Relaxed point defects in K6TaNb5O18 (Pmm2)

Each is one defect in a periodic cell, named by the atoms that it adds and removes. Nearby atoms may have rearranged, and its site needn't be the most stable one. Unless it was free, the lattice is the bulk crystal's, which may come from another functional.

K in place of one O atom (K25Nb20O71Ta4, charge +3), loosely relaxed in r2SCAN:
120
Lattice="0 5.626 -8.1684 0 5.626 8.1684 16.878 0 0" pbc="T T T"
K 8.491 5.645 -8.068
K 14.073 5.629 -8.096
O 11.236 5.636 -8.001
O 16.789 5.614 -7.98
O 6.859 4.279 -6.157
O 4.247 6.889 -6.177
Nb 11.325 5.641 -6.118
Ta 16.876 5.607 -6.072
O 1.358 4.207 -5.969
O 12.62 4.202 -5.972
O 1.38 7.013 -5.978
O 6.996 7.035 -5.989
O 12.631 7.053 -5.969
O 15.441 4.236 -5.931
O 9.763 4.273 -5.946
O 9.816 7.039 -5.93
O 15.453 7.016 -5.938
O 4.186 4.214 -5.781
Nb 5.702 5.716 -5.584
K 0.024 2.808 -4.009
K 5.64 2.831 -3.999
K 11.285 2.823 -4.008
K 2.767 5.606 -3.957
K 14.077 5.627 -4
O 2.821 8.344 -3.954
K 0.021 8.432 -4.009
K 11.28 8.447 -4.001
O 2.829 2.721 -3.895
O 8.366 2.846 -3.929
O 14.072 2.811 -3.923
O 0.002 5.627 -3.909
O 11.266 5.634 -3.91
K 8.531 5.656 -3.938
O 14.07 8.441 -3.92
K 5.643 8.476 -3.938
O 8.364 8.479 -3.898
O 5.652 5.695 -3.789
Nb 2.863 8.434 -2.063
Nb 2.81 2.81 -2.023
Nb 8.536 2.827 -2.033
Nb 14.139 2.812 -2.048
Ta 0.033 5.642 -2.008
Nb 11.349 5.633 -2.029
Nb 14.122 8.438 -2.046
Nb 8.509 8.457 -2.01
O 1.349 1.4 -1.896
O 9.811 1.41 -1.904
O 12.628 1.428 -1.879
O 15.45 1.378 -1.908
O 1.401 4.199 -1.902
O 4.214 4.182 -1.92
O 6.993 4.194 -1.857
O 12.64 4.216 -1.877
O 15.471 4.23 -1.887
O 9.809 4.251 -1.886
O 1.38 7.03 -1.859
O 15.465 7.01 -1.886
O 9.811 7.064 -1.896
O 12.64 7.056 -1.867
O 1.357 9.837 -1.906
O 12.623 9.827 -1.881
O 9.77 9.9 -1.883
O 15.445 9.865 -1.903
O 6.983 1.403 -1.836
Nb 5.684 5.581 -1.787
O 4.186 7.014 -1.836
O 7.003 7.008 -1.848
O 4.23 1.294 -1.72
O 6.864 9.895 -1.728
K 2.428 0.129 0.072
K 5.64 2.791 0.123
K 11.296 2.817 0.075
K 16.872 2.81 0.072
O 5.578 5.529 0.148
K 2.789 5.631 0.088
K 8.517 5.631 0.099
K 14.092 5.626 0.073
K 5.776 8.11 0.118
K 0.036 8.446 0.074
K 11.279 8.452 0.078
O 2.794 2.825 0.162
O 8.445 2.817 0.168
O 14.088 2.806 0.163
O 0.003 5.607 0.152
O 11.25 5.64 0.165
O 8.441 8.452 0.165
O 14.091 8.45 0.164
O 2.943 8.602 0.164
K 4.891 10.577 0.151
Nb 2.796 2.825 2.049
Nb 14.14 2.814 2.041
Nb 11.351 5.631 2.049
Ta 0.026 5.652 2.049
Nb 14.114 8.446 2.039
Nb 8.543 2.841 2.053
Nb 5.675 5.586 2.069
O 4.186 6.988 2.138
Nb 8.517 8.446 2.056
Nb 2.867 8.454 2.063
O 1.396 4.201 2.186
O 4.224 4.159 2.239
O 7 4.2 2.185
O 12.642 4.216 2.195
O 15.473 4.232 2.191
O 9.819 4.259 2.21
O 1.386 7.031 2.154
O 6.996 7.019 2.152
O 15.468 7.012 2.182
O 9.818 7.064 2.2
O 12.642 7.056 2.205
K 2.775 5.612 4.127
K 8.522 5.647 4.14
K 14.082 5.627 4.15
O 5.67 5.704 4.087
O 11.259 5.635 4.242
O 16.875 5.621 4.216
Nb 5.693 5.708 5.885
O 4.183 4.251 6.084
Ta 0.009 5.605 6.108
Nb 11.334 5.632 6.13

Ta in place of one O atom (K24Nb20O71Ta5, charge +3), loosely relaxed in r2SCAN:
120
Lattice="0 5.626 -8.1684 0 5.626 8.1684 16.878 0 0" pbc="T T T"
K 8.457 5.614 -8.114
O 0.032 5.655 -8.088
K 14.022 5.665 -8.08
O 5.626 5.579 -8.028
O 11.253 5.649 -7.975
Ta 16.87 5.393 -6.266
Nb 5.703 5.55 -6.149
Nb 11.267 5.652 -6.105
O 1.392 4.172 -6.016
O 4.21 4.2 -5.996
O 7.033 4.165 -5.97
O 9.85 4.23 -5.958
O 12.822 6.938 -5.953
O 4.241 6.984 -6.004
O 7.054 6.99 -5.997
O 12.618 4.164 -5.945
O 9.903 7.053 -5.936
O 15.368 4.302 -5.83
Ta 0.928 7.587 -5.037
K 0.009 2.849 -3.985
O 2.796 2.764 -4.012
K 5.665 2.794 -4.014
K 11.251 2.811 -3.983
K 2.978 5.474 -3.984
K 8.46 5.619 -4.004
K 5.62 8.411 -3.997
K 11.253 8.438 -3.981
O 8.451 2.796 -3.931
O 14.052 2.788 -3.91
O 5.666 5.615 -3.944
O 11.288 5.634 -3.907
K 14.104 5.681 -3.936
O 0.294 6.003 -3.897
O 2.471 8.133 -3.895
O 8.432 8.419 -3.931
O 13.959 8.443 -3.837
Nb 2.847 2.807 -2.094
Nb 8.451 2.803 -2.053
Nb 5.675 5.63 -2.053
Nb 8.472 8.447 -2.052
Nb 14.083 2.844 -2.031
O 1.397 4.248 -1.97
O 4.224 4.189 -1.953
O 15.493 4.289 -1.994
Nb 11.242 5.609 -2.029
O 4.163 9.811 -2.003
O 1.38 1.425 -1.922
O 4.195 1.372 -1.936
O 7.028 1.391 -1.888
O 9.835 1.4 -1.869
O 12.661 1.423 -1.865
O 15.492 1.468 -1.885
O 7.036 4.198 -1.888
O 9.853 4.207 -1.884
Ta 0.036 5.667 -1.88
O 4.188 7.007 -1.919
O 7.021 7.023 -1.877
O 9.834 7.016 -1.879
Nb 2.803 8.414 -1.907
Nb 13.976 8.443 -1.912
O 6.996 9.808 -1.89
O 1.34 9.867 -1.917
O 9.814 9.858 -1.884
O 12.676 4.233 -1.844
O 12.628 7.04 -1.792
O 15.465 7.059 -1.843
O 12.589 9.841 -1.801
O 1.367 7.049 -1.676
O 15.352 10 -1.746
O 2.824 2.804 0.005
K 5.699 2.783 -0.003
K 16.874 2.855 -0.025
K 5.655 8.41 0.045
K 2.858 11.213 0.027
K 11.27 2.813 0.073
K 2.85 5.608 0.06
K 8.448 5.613 0.054
K 14.058 5.625 0.097
O 2.82 8.446 0.135
K 11.22 8.442 0.092
K 16.841 8.41 0.09
O 8.463 2.799 0.17
O 14.145 2.812 0.209
O 5.62 5.579 0.153
O 11.241 5.608 0.188
O 16.875 5.551 0.173
O 8.46 8.428 0.168
O 14.059 8.448 0.217
Nb 3.09 2.811 1.835
Nb 8.453 2.784 2.043
Nb 5.713 5.609 2.037
Nb 8.494 8.437 2.039
Nb 14.054 2.864 2.089
Nb 11.217 5.609 2.056
Ta 16.822 5.667 2.134
O 1.481 6.869 2.146
Nb 2.898 8.354 2.074
Nb 13.984 8.436 2.107
O 7.007 4.159 2.197
O 9.837 4.218 2.222
O 12.656 4.158 2.194
O 4.27 7.046 2.159
O 7.069 7.004 2.18
O 9.887 7.034 2.219
O 12.71 6.967 2.226
O 15.557 7.065 2.178
O 15.946 1.63 2.301
O 1.176 3.782 2.284
O 4.154 4.347 2.321
O 15.418 4.291 2.292
K 2.786 5.564 4.19
O 5.672 5.631 4.226
K 8.456 5.613 4.166
K 14.022 5.652 4.222
O 16.874 5.69 4.221
O 11.269 5.614 4.257
K 16.355 3.259 4.645
Nb 5.657 5.611 6.096
Nb 11.259 5.656 6.137
Ta 0.002 5.701 6.178

Ta in place of one O atom (K24Nb20O71Ta5, charge +5), loosely relaxed in r2SCAN:
120
Lattice="0 5.626 -8.1684 0 5.626 8.1684 16.878 0 0" pbc="T T T"
K 2.803 5.635 -8.057
K 8.422 5.607 -8.105
O 5.587 5.623 -7.997
O 11.205 5.662 -7.996
O 15.346 4.484 -6.224
Nb 5.594 5.606 -6.126
Nb 11.247 5.582 -6.118
O 6.978 4.193 -5.976
O 12.644 4.218 -6.013
O 1.444 7 -5.974
O 7.019 7.018 -5.978
O 12.675 7.075 -5.955
O 4.076 4.291 -5.945
O 9.817 4.255 -5.949
O 4.223 7.063 -5.913
O 9.866 7.056 -5.934
Ta 16.862 5.867 -5.765
K 0.021 2.849 -4.071
K 5.668 2.803 -3.998
K 11.228 2.817 -4.013
O 2.758 2.887 -3.953
O 14.115 2.88 -3.999
K 8.44 5.611 -4.022
K 2.872 5.651 -3.966
K 14.014 5.661 -3.995
K 5.649 8.425 -4.013
K 11.246 8.44 -4.004
O 8.438 2.805 -3.921
O 0.006 5.526 -3.924
O 5.656 5.598 -3.916
O 11.269 5.653 -3.911
O 8.432 8.442 -3.921
K 0.02 8.486 -3.851
O 2.753 8.517 -3.864
O 14.112 8.49 -3.87
Nb 8.429 8.465 -2.054
Nb 8.462 2.721 -2.05
Nb 2.892 2.863 -2.047
Nb 13.984 2.885 -2
Nb 5.758 5.575 -2.046
Nb 11.158 5.63 -2.035
O 1.458 6.94 -1.98
Nb 2.931 8.333 -1.997
Nb 14.048 8.376 -2.005
O 1.434 1.377 -1.87
O 4.212 1.44 -1.923
O 7.015 1.397 -1.885
O 9.863 1.421 -1.888
O 12.662 1.464 -1.946
O 15.492 1.512 -1.917
O 1.371 4.173 -1.898
O 7.041 4.197 -1.867
O 9.842 4.241 -1.895
O 4.2 4.262 -1.885
O 12.682 4.274 -1.908
O 15.453 4.263 -1.948
Ta 0.001 5.529 -1.878
O 7.052 7.026 -1.875
O 4.266 7.068 -1.939
O 9.873 7.08 -1.876
O 15.581 7.077 -1.859
O 6.975 9.819 -1.871
O 4.08 9.925 -1.862
O 9.813 9.885 -1.9
O 12.708 7.068 -1.812
O 12.642 9.856 -1.844
O 15.348 10.072 -1.652
O 0.854 9.916 -1.222
K 13.796 0.237 0.085
K 0.001 2.764 0.119
K 5.648 2.787 0.065
K 11.217 2.817 0.066
O 14.056 2.889 0.145
K 2.906 5.549 0.087
K 8.45 5.615 0.064
K 14.061 5.662 0.103
K 0.564 7.665 0.134
K 5.667 8.431 0.073
K 11.25 8.452 0.084
O 2.828 2.825 0.172
O 8.449 2.79 0.159
O 16.869 5.389 0.154
O 5.637 5.627 0.166
O 11.25 5.619 0.154
O 2.933 8.356 0.181
O 8.45 8.446 0.167
O 14.405 8.627 0.17
Ta 16.156 9.802 0.152
O 0.851 9.934 1.495
Nb 8.45 2.709 2.03
Nb 5.757 5.568 2.041
Nb 11.145 5.606 2.03
Nb 8.426 8.463 2.036
Nb 2.896 2.864 2.051
Nb 13.974 2.881 2.059
Ta 16.873 5.515 2.146
O 12.722 7.071 2.092
Nb 2.949 8.304 2.092
O 15.514 1.539 2.228
O 1.382 4.183 2.228
O 7.046 4.196 2.202
O 9.836 4.234 2.188
O 4.209 4.266 2.208
O 12.676 4.282 2.231
O 7.059 7.019 2.211
O 4.284 7.057 2.25
O 9.885 7.076 2.203
O 15.58 7.084 2.162
Nb 14.044 8.374 2.184
O 15.453 4.271 2.253
O 1.466 6.976 2.281
O 0.009 5.547 4.215
K 2.861 5.62 4.176
K 8.445 5.614 4.155
O 11.271 5.643 4.231
K 14.035 5.637 4.195
O 5.629 5.599 4.25
Nb 5.61 5.607 6.123
Nb 11.26 5.577 6.106
Ta 16.865 5.856 6.058

Ta in place of one O atom (K24Nb20O71Ta5, charge +7), loosely relaxed in r2SCAN:
120
Lattice="0 5.626 -8.1684 0 5.626 8.1684 16.878 0 0" pbc="T T T"
K 2.8 5.607 -8.052
O 5.582 5.597 -8.001
O 11.164 5.643 -7.982
O 15.206 4.767 -6.483
Nb 5.59 5.582 -6.135
Nb 11.192 5.569 -6.102
O 6.988 4.178 -5.983
O 12.679 4.185 -6.046
O 1.457 6.971 -5.989
O 7.027 6.991 -5.979
O 9.84 4.223 -5.938
O 4.072 4.298 -5.928
O 9.887 7.044 -5.925
O 4.229 7.067 -5.934
O 12.708 7.082 -5.935
Ta 16.865 5.884 -5.734
K 5.681 2.779 -3.993
K 11.208 2.798 -3.982
K 0.062 2.868 -4.031
O 14.166 2.895 -3.974
K 2.886 5.639 -3.963
K 8.432 5.58 -4.03
K 13.993 5.654 -3.991
K 5.662 8.401 -4.034
K 11.215 8.422 -4.009
O 8.439 2.775 -3.918
O 2.773 2.883 -3.947
O 5.668 5.573 -3.918
O 11.271 5.617 -3.917
O 16.861 5.565 -3.924
O 8.432 8.416 -3.922
K 0.058 8.512 -3.889
O 2.78 8.506 -3.886
O 14.149 8.51 -3.911
Nb 8.436 2.682 -2.053
Nb 5.77 5.538 -2.056
Nb 8.408 8.428 -2.06
Nb 13.987 8.361 -2.054
O 12.691 1.48 -1.986
Nb 2.908 2.858 -2.04
O 15.438 4.346 -1.953
Nb 11.117 5.594 -2.037
O 1.49 6.974 -1.987
O 4.321 7.055 -1.954
Nb 2.986 8.296 -2.023
O 1.444 1.363 -1.871
O 4.217 1.446 -1.926
O 7.02 1.366 -1.885
O 9.89 1.408 -1.887
Nb 13.967 2.903 -1.883
O 1.362 4.208 -1.909
O 7.057 4.167 -1.866
O 9.838 4.213 -1.894
O 4.206 4.261 -1.88
O 12.682 4.279 -1.906
Ta 0 5.559 -1.853
O 7.078 6.991 -1.874
O 12.737 7.033 -1.88
O 9.897 7.076 -1.88
O 15.649 7.221 -1.861
O 6.98 9.801 -1.877
O 4.062 9.934 -1.869
O 9.831 9.858 -1.903
O 15.564 1.567 -1.831
O 12.667 9.831 -1.818
O 0.7 9.991 -1.147
K 13.648 0.347 0.087
K 0.043 2.843 0.124
K 5.645 2.757 0.061
K 11.196 2.808 0.08
O 14.058 2.928 0.137
K 2.924 5.544 0.084
O 16.872 5.472 0.142
K 8.45 5.588 0.061
K 14.049 5.683 0.122
K 0.669 7.742 0.127
K 5.692 8.406 0.068
K 11.243 8.429 0.091
Ta 15.944 9.636 0.148
K 8.408 11.199 0.059
O 2.818 2.824 0.166
O 8.451 2.755 0.158
O 5.653 5.604 0.163
O 11.267 5.622 0.155
O 2.985 8.372 0.186
O 8.461 8.422 0.168
O 14.485 8.431 0.155
O 0.691 9.965 1.461
Nb 8.428 2.684 2.023
Nb 2.905 2.861 2.046
Nb 5.765 5.535 2.031
Nb 11.117 5.582 2.031
Nb 8.407 8.427 2.033
O 15.591 1.605 2.144
Nb 13.965 2.894 2.102
Ta 16.875 5.561 2.12
O 15.654 7.223 2.143
Nb 3.005 8.278 2.107
O 1.368 4.208 2.208
O 7.06 4.17 2.201
O 9.836 4.209 2.177
O 4.21 4.262 2.195
O 12.673 4.272 2.233
O 15.435 4.358 2.234
O 7.08 6.989 2.208
O 12.744 7.016 2.179
O 9.903 7.068 2.211
O 1.497 6.998 2.28
O 4.332 7.041 2.26
Nb 13.976 8.354 2.316
K 2.872 5.611 4.168
O 5.632 5.575 4.249
K 8.435 5.581 4.152
O 11.267 5.603 4.239
K 14.015 5.645 4.226
O 16.873 5.576 4.2
Ta 16.868 5.882 6.011
Nb 5.601 5.574 6.116
Nb 11.211 5.558 6.105
O 15.221 4.686 6.71

Ta in place of one O atom (K24Nb20O71Ta5, charge +4, atomic moments summing to 0.9 μB), loosely relaxed in r2SCAN:
120
Lattice="0 5.626 -8.1684 0 5.626 8.1684 16.878 0 0" pbc="T T T"
O 0.023 5.636 -8.062
K 8.457 5.616 -8.124
K 14.013 5.661 -8.084
O 5.625 5.576 -8.029
O 11.257 5.65 -7.977
Ta 16.85 5.379 -6.23
Nb 5.7 5.54 -6.155
Nb 11.275 5.665 -6.11
O 1.386 4.172 -6.013
O 4.198 4.206 -5.996
O 7.03 4.168 -5.973
O 9.86 4.227 -5.96
O 12.835 6.931 -5.952
O 4.253 7.011 -6.024
O 7.052 6.986 -5.995
O 12.629 4.163 -5.946
O 15.385 4.292 -5.863
O 9.907 7.052 -5.94
Ta 0.952 7.592 -4.969
K 5.668 2.795 -4.011
K 11.251 2.812 -3.981
K 0.006 2.85 -3.974
K 2.995 5.463 -3.969
K 8.465 5.621 -4.005
K 5.623 8.411 -3.993
K 11.248 8.437 -3.978
O 8.453 2.801 -3.936
O 14.065 2.792 -3.917
O 5.66 5.615 -3.946
O 11.291 5.633 -3.909
K 14.1 5.671 -3.936
O 0.322 5.983 -3.944
O 2.512 8.125 -3.93
O 8.431 8.42 -3.935
O 13.952 8.437 -3.842
Nb 2.861 2.805 -2.093
Nb 8.456 2.802 -2.062
Nb 5.686 5.633 -2.06
Nb 8.48 8.448 -2.059
Nb 14.08 2.845 -2.037
O 1.389 4.246 -1.967
O 15.493 4.292 -1.992
Nb 11.242 5.604 -2.035
O 4.156 9.814 -1.998
O 1.378 1.426 -1.884
O 4.186 1.372 -1.927
O 7.02 1.393 -1.898
O 9.832 1.398 -1.872
O 12.662 1.423 -1.871
O 15.494 1.468 -1.875
O 4.214 4.188 -1.938
O 7.03 4.2 -1.89
O 9.848 4.209 -1.885
O 4.178 7.013 -1.919
O 7.014 7.026 -1.881
O 9.831 7.014 -1.881
O 15.476 7.058 -1.867
Nb 2.814 8.42 -1.874
Nb 13.961 8.438 -1.916
O 6.991 9.809 -1.896
O 1.337 9.857 -1.928
O 9.812 9.859 -1.885
O 12.675 4.229 -1.844
Ta 0.038 5.66 -1.842
O 12.629 7.036 -1.79
O 12.589 9.838 -1.803
O 1.364 7.054 -1.707
O 15.356 9.999 -1.736
O 2.822 2.822 0.035
K 5.706 2.784 -0.012
K 16.875 2.855 -0.004
K 8.448 5.614 0.045
K 5.663 8.413 0.043
K 2.857 11.22 0.037
K 11.263 2.813 0.064
K 2.858 5.613 0.057
K 14.046 5.618 0.092
O 2.813 8.447 0.13
K 11.217 8.443 0.084
K 16.836 8.408 0.086
O 8.459 2.796 0.167
O 14.15 2.808 0.213
O 0.001 5.554 0.169
O 5.622 5.589 0.154
O 11.237 5.606 0.187
O 8.46 8.432 0.166
O 14.061 8.427 0.214
Nb 3.102 2.828 1.856
Nb 8.438 2.77 2.037
Nb 5.74 5.631 2.032
Nb 8.508 8.456 2.033
Nb 14.034 2.88 2.086
Nb 11.185 5.598 2.052
Ta 16.818 5.675 2.149
O 1.48 6.871 2.144
Nb 2.897 8.35 2.09
Nb 13.946 8.408 2.099
O 7.002 4.16 2.194
O 9.833 4.21 2.221
O 12.654 4.157 2.189
O 7.069 7.009 2.183
O 9.882 7.032 2.217
O 12.707 6.956 2.229
O 4.264 7.052 2.158
O 15.557 7.062 2.177
O 16.008 1.632 2.308
O 1.173 3.768 2.323
O 4.143 4.347 2.293
O 15.421 4.293 2.286
K 2.792 5.56 4.196
O 5.655 5.627 4.218
K 8.456 5.613 4.168
K 14.011 5.652 4.228
O 16.875 5.711 4.226
O 2.785 8.384 4.162
O 11.268 5.61 4.253
K 16.327 3.297 4.605
Nb 5.665 5.61 6.09
Nb 11.261 5.658 6.132
Ta 0.004 5.702 6.186

Ta in place of one O atom (K24Nb20O71Ta5, charge +6, atomic moments summing to 0.7 μB), loosely relaxed in r2SCAN:
120
Lattice="0 5.626 -8.1684 0 5.626 8.1684 16.878 0 0" pbc="T T T"
K 2.806 5.63 -8.058
K 8.419 5.593 -8.108
O 5.584 5.612 -7.998
O 11.194 5.655 -7.99
O 15.283 4.563 -6.258
Nb 5.598 5.593 -6.13
Nb 11.229 5.572 -6.112
O 6.975 4.182 -5.979
O 12.647 4.203 -6.023
O 1.438 6.997 -5.96
O 7.02 7.006 -5.979
O 12.69 7.077 -5.951
O 9.818 4.245 -5.945
O 4.069 4.292 -5.941
O 4.22 7.06 -5.919
O 9.874 7.05 -5.928
Ta 16.861 5.871 -5.72
K 0.035 2.857 -4.055
K 5.674 2.791 -3.996
K 11.222 2.81 -4.001
O 2.76 2.885 -3.955
O 14.138 2.877 -3.981
K 2.886 5.646 -3.959
K 8.437 5.597 -4.026
K 14 5.657 -3.984
K 5.655 8.413 -4.021
K 11.234 8.432 -4.006
O 8.44 2.791 -3.92
O 0.015 5.546 -3.905
O 5.661 5.585 -3.916
O 11.272 5.64 -3.911
O 8.432 8.431 -3.922
K 0.037 8.502 -3.865
O 2.76 8.511 -3.866
O 14.13 8.49 -3.897
Nb 8.457 2.702 -2.052
Nb 8.422 8.452 -2.057
O 12.678 1.467 -1.955
Nb 2.901 2.858 -2.046
Nb 5.768 5.556 -2.049
Nb 11.14 5.62 -2.034
O 1.463 6.959 -1.969
Nb 2.961 8.312 -2.001
Nb 14.033 8.369 -2.031
O 1.429 1.374 -1.885
O 4.209 1.437 -1.926
O 7.016 1.382 -1.886
O 9.875 1.414 -1.886
O 15.523 1.521 -1.855
Nb 13.976 2.894 -1.932
O 1.37 4.186 -1.898
O 7.049 4.18 -1.867
O 9.844 4.229 -1.895
O 4.202 4.257 -1.884
O 12.687 4.276 -1.905
O 15.455 4.288 -1.95
Ta 0.008 5.538 -1.852
O 7.061 7.01 -1.875
O 4.288 7.055 -1.941
O 9.881 7.077 -1.876
O 15.598 7.119 -1.869
O 6.973 9.808 -1.873
O 4.071 9.925 -1.863
O 9.816 9.876 -1.902
O 12.719 7.062 -1.835
O 12.643 9.844 -1.837
O 0.77 9.986 -1.176
K 13.738 0.271 0.094
K 0.029 2.789 0.123
K 5.648 2.772 0.063
K 11.208 2.812 0.073
O 14.058 2.903 0.141
O 16.874 5.428 0.148
K 2.916 5.546 0.088
K 8.452 5.603 0.062
K 14.059 5.683 0.113
K 0.577 7.722 0.136
K 5.677 8.419 0.072
K 11.254 8.443 0.087
Ta 16.038 9.794 0.143
O 2.821 2.817 0.171
O 8.452 2.774 0.159
O 5.645 5.611 0.164
O 11.26 5.619 0.154
O 2.936 8.368 0.182
O 8.454 8.436 0.167
O 14.463 8.587 0.156
O 0.77 10.01 1.434
Nb 8.446 2.696 2.027
Nb 5.765 5.549 2.036
Nb 11.136 5.601 2.029
Nb 8.42 8.447 2.034
Nb 2.905 2.855 2.052
Nb 13.969 2.888 2.079
Ta 0.003 5.529 2.124
O 12.733 7.061 2.116
Nb 2.979 8.288 2.098
O 15.542 1.542 2.161
O 1.379 4.196 2.217
O 7.054 4.182 2.204
O 9.841 4.226 2.182
O 4.209 4.26 2.204
O 12.681 4.279 2.228
O 15.456 4.294 2.242
O 4.302 7.044 2.248
O 7.065 7.005 2.209
O 9.892 7.073 2.205
O 15.598 7.126 2.157
O 1.469 6.994 2.273
Nb 14.03 8.371 2.259
O 0.013 5.57 4.188
K 2.87 5.613 4.17
O 5.629 5.588 4.249
K 8.443 5.601 4.153
O 11.274 5.63 4.232
K 14.024 5.64 4.199
Ta 16.862 5.866 6.004
Nb 5.61 5.593 6.12
Nb 11.245 5.565 6.103
O 15.288 4.526 6.527

Nb in place of one O atom (K24Nb21O71Ta4, charge +3), loosely relaxed in r2SCAN:
120
Lattice="0 5.626 -8.1684 0 5.626 8.1684 16.878 0 0" pbc="T T T"
K 8.498 5.628 -8.073
K 14.045 5.625 -8.105
O 11.253 5.631 -8
O 16.635 5.606 -7.911
O 4.175 6.703 -6.578
Nb 11.309 5.631 -6.123
O 12.661 4.219 -5.976
O 7.082 4.254 -6.022
Ta 16.821 5.606 -6.006
O 9.815 7.019 -5.961
O 7.004 7.124 -5.99
O 12.636 7.06 -5.969
O 9.854 4.22 -5.949
O 15.46 4.205 -5.86
O 1.401 4.252 -5.942
O 1.355 7.04 -5.915
O 15.441 7.024 -5.879
Nb 5.829 5.657 -5.817
K 0.025 2.813 -4.01
K 5.667 2.829 -4.011
K 11.296 2.814 -4.01
K 2.811 5.601 -4.018
K 8.523 5.637 -3.962
K 14.065 5.621 -3.983
K 0.02 8.428 -4.002
K 11.292 8.441 -4.011
O 2.92 2.738 -3.911
O 8.441 2.812 -3.923
O 14.064 2.798 -3.921
O 0 5.632 -3.885
O 5.468 5.638 -3.889
O 11.281 5.635 -3.916
O 2.906 8.387 -3.932
O 8.452 8.449 -3.914
O 14.067 8.443 -3.917
K 5.668 8.472 -3.932
Nb 14.115 2.796 -2.052
O 1.281 1.446 -2.006
Nb 2.829 2.827 -1.998
Nb 8.556 2.836 -2.035
Ta 0.015 5.617 -1.989
Nb 11.347 5.629 -2.036
Nb 2.83 8.393 -2.04
Nb 8.546 8.43 -2.035
Nb 14.122 8.432 -2.047
O 9.812 1.39 -1.887
O 12.627 1.44 -1.876
O 15.431 1.367 -1.925
O 4.249 4.1 -1.869
O 1.443 4.225 -1.938
O 7.026 4.234 -1.926
O 9.849 4.244 -1.887
O 12.667 4.219 -1.878
O 15.496 4.225 -1.884
Nb 5.699 5.615 -1.884
O 7.004 7.042 -1.906
O 9.838 7.018 -1.882
O 15.479 7.009 -1.878
O 12.654 7.057 -1.867
O 12.654 9.839 -1.88
O 1.38 9.897 -1.931
O 9.838 9.86 -1.879
O 15.462 9.856 -1.933
O 6.992 1.472 -1.835
O 4.168 7.005 -1.827
O 1.382 7.065 -1.843
O 7.041 9.866 -1.834
O 4.253 9.814 -1.73
O 4.124 1.137 -1.402
K 2.016 0.393 0.056
K 5.677 2.849 0.122
K 11.297 2.813 0.069
K 16.813 2.818 0.064
O 2.671 2.888 0.147
O 0.029 5.597 0.139
K 2.831 5.629 0.087
K 8.49 5.627 0.088
K 14.087 5.621 0.066
K 5.803 8.257 0.117
K 11.295 8.444 0.07
K 0.014 8.48 0.072
O 14.09 2.793 0.167
O 8.471 2.852 0.158
O 5.621 5.59 0.15
O 11.275 5.627 0.163
O 8.48 8.414 0.171
O 14.102 8.463 0.165
O 2.899 8.709 0.159
Nb 4.263 10.734 0.193
Nb 14.108 2.797 2.044
Nb 2.761 2.864 2.031
Nb 8.546 2.851 2.042
Nb 11.344 5.621 2.041
Ta 16.858 5.638 2.038
Nb 14.096 8.449 2.04
Nb 5.685 5.615 2.138
O 4.161 6.987 2.113
O 1.391 7.05 2.133
Nb 2.814 8.415 2.088
Nb 8.556 8.414 2.057
O 4.31 9.783 2.104
O 4.259 4.069 2.176
O 1.426 4.239 2.217
O 7.043 4.244 2.232
O 9.863 4.245 2.216
O 12.675 4.22 2.204
O 15.499 4.225 2.165
O 6.999 7.045 2.207
O 9.849 7.009 2.214
O 15.481 7.01 2.16
O 12.659 7.055 2.2
K 14.065 5.621 4.135
K 2.814 5.605 4.179
O 5.475 5.638 4.194
K 8.509 5.63 4.157
O 11.278 5.631 4.248
O 16.849 5.617 4.165
Ta 16.851 5.61 6.032
Nb 11.328 5.618 6.126
Nb 5.795 5.66 6.111
